Relaxed structures: Ag(001) on KBr(001) (rock salt structure)

The metal film is strained to fit the substrate, and the learned potential PET-MAD placed it. DFT then relaxed the substrate's upper half and the film's two nearest planes, with the rest of the film rigid.

The substrate's slab alone (15 Br and 15 K atoms), relaxed in r2SCAN+rVV10:
30
Lattice="4.6221 9.2442 0 -9.2442 4.6221 0 0 0 27.0328" pbc="T T F"
Br -2.311 2.307 5.5
K -4.62 4.617 5.517
K 0.002 4.617 5.517
Br -6.933 6.929 5.5
Br -2.311 6.929 5.5
Br 2.312 6.929 5.5
K -4.62 9.239 5.517
K 0.002 9.239 5.517
Br -2.311 11.551 5.5
K -4.62 13.861 5.517
Br 0 0 8.8
K -2.311 2.311 8.8
Br -4.622 4.622 8.8
Br 0 4.622 8.8
K -6.933 6.933 8.8
K -2.311 6.933 8.8
K 2.311 6.933 8.8
Br -4.622 9.244 8.8
Br 0 9.244 8.8
K -2.311 11.555 8.8
K 0.001 0.001 12.086
Br -2.316 2.309 12.097
K -4.621 4.623 12.086
K 0.001 4.623 12.086
Br -6.938 6.932 12.097
Br -2.316 6.932 12.097
Br 2.306 6.932 12.097
K -4.621 9.245 12.086
K 0.001 9.245 12.086
Br -2.316 11.554 12.097

The strained film alone (52 Ag atoms), relaxed in r2SCAN+rVV10:
52
Lattice="4.6221 9.2442 0 -9.2442 4.6221 0 0 0 27.0328" pbc="T T F"
Ag -2.304 1.596 14.306
Ag 0.184 3.018 14.306
Ag -3.726 4.085 14.306
Ag -7.637 5.151 14.306
Ag -1.238 5.507 14.306
Ag -5.149 6.574 14.306
Ag 1.251 6.929 14.306
Ag -2.66 7.996 14.306
Ag 3.74 8.351 14.306
Ag -6.571 9.062 14.306
Ag -0.171 9.418 14.306
Ag -4.082 10.485 14.306
Ag -1.593 11.907 14.306
Ag -0.348 1.062 16.353
Ag -4.259 2.129 16.353
Ag -1.77 3.551 16.353
Ag -5.681 4.618 16.353
Ag 0.719 4.973 16.353
Ag -3.192 6.04 16.353
Ag -7.103 7.107 16.353
Ag -0.703 7.462 16.353
Ag -4.614 8.529 16.353
Ag 1.785 8.884 16.353
Ag -2.126 9.951 16.353
Ag -6.037 11.018 16.353
Ag -3.548 12.44 16.353
Ag -2.302 1.596 18.448
Ag 0.186 3.018 18.448
Ag -3.725 4.084 18.448
Ag -7.636 5.151 18.448
Ag -1.236 5.507 18.448
Ag -5.147 6.573 18.448
Ag 1.253 6.929 18.448
Ag -2.658 7.995 18.448
Ag 3.742 8.351 18.448
Ag -6.569 9.062 18.448
Ag -0.169 9.418 18.448
Ag -4.08 10.484 18.448
Ag -1.591 11.906 18.448
Ag -0.347 1.062 20.486
Ag -4.258 2.129 20.486
Ag -1.769 3.551 20.486
Ag -5.68 4.618 20.486
Ag 0.72 4.973 20.486
Ag -3.191 6.04 20.486
Ag -7.102 7.107 20.486
Ag -0.702 7.462 20.486
Ag -4.613 8.529 20.486
Ag 1.786 8.884 20.486
Ag -2.125 9.951 20.486
Ag -6.036 11.018 20.486
Ag -3.547 12.44 20.486
